Relaxed surfaces of WMo (Cmmm)

Miller indices refer to the conventional cell with roughly a = 3.2 Å, b = 4.5 Å, c = 4.5 Å. A slab's termination, or an adsorbate's site, needn't be the most stable one. Unless it was free, the lattice is the bulk crystal's, which may come from another functional.

A (001) slab with CO added as an adsorbate (CMo8OW8), relaxed in RPBE with the first 8 atoms held:
18
Lattice="5.5206 0 0 -1.8445 5.2033 0 0 0 21.4967" pbc="T T F"
W 0 0 6.196
W 2.76 0 6.196
W -0.922 2.602 6.196
W 1.838 2.602 6.196
Mo 0.919 1.301 8.372
Mo 3.679 1.301 8.372
Mo -0.003 3.902 8.372
Mo 2.757 3.902 8.372
W -0.92 2.606 10.628
W 0.915 5.202 10.577
W 1.829 2.597 10.672
W 3.674 5.193 10.672
Mo 0.958 1.243 12.819
Mo 2.688 3.921 12.82
Mo 3.736 1.379 12.859
Mo 0.027 3.948 12.881
C 4.527 2.512 14.304
O -0.423 3.329 15.058

A (001) slab with CO added as an adsorbate (CMo8OW8), relaxed in RPBE with the first 8 atoms held:
18
Lattice="5.5206 0 0 -1.8445 5.2033 0 0 0 21.4967" pbc="T T F"
Mo 0.919 1.301 6.214
Mo 3.679 1.301 6.214
Mo -0.003 3.902 6.214
Mo 2.757 3.902 6.214
W 0 0 8.372
W 2.76 0 8.372
W -0.922 2.602 8.372
W 1.838 2.602 8.372
Mo 0.934 1.313 10.624
Mo 2.75 3.884 10.624
Mo 3.698 1.287 10.654
Mo -0.028 3.92 10.669
W -0.924 2.626 12.821
W 1.851 2.592 12.792
W 0.892 5.196 12.821
W 5.499 0.015 12.941
C 4.881 0.452 14.834
O 4.584 0.662 15.947

A (001) slab with CO added as an adsorbate (CMo8OW8), relaxed in RPBE with the first 8 atoms held:
18
Lattice="5.5206 0 0 -1.8445 5.2033 0 0 0 21.4967" pbc="T T F"
W 0 0 6.196
W 2.76 0 6.196
W -0.922 2.602 6.196
W 1.838 2.602 6.196
Mo 0.919 1.301 8.372
Mo 3.679 1.301 8.372
Mo -0.003 3.902 8.372
Mo 2.757 3.902 8.372
W -0.914 2.603 10.626
W 0.897 5.195 10.593
W 1.842 2.585 10.675
W 3.666 5.2 10.666
Mo 2.752 3.936 12.783
Mo 1.069 1.243 12.899
Mo 3.776 1.35 12.855
Mo 0.026 3.968 12.868
C -0.603 2.194 14.217
O 0.428 2.688 14.783
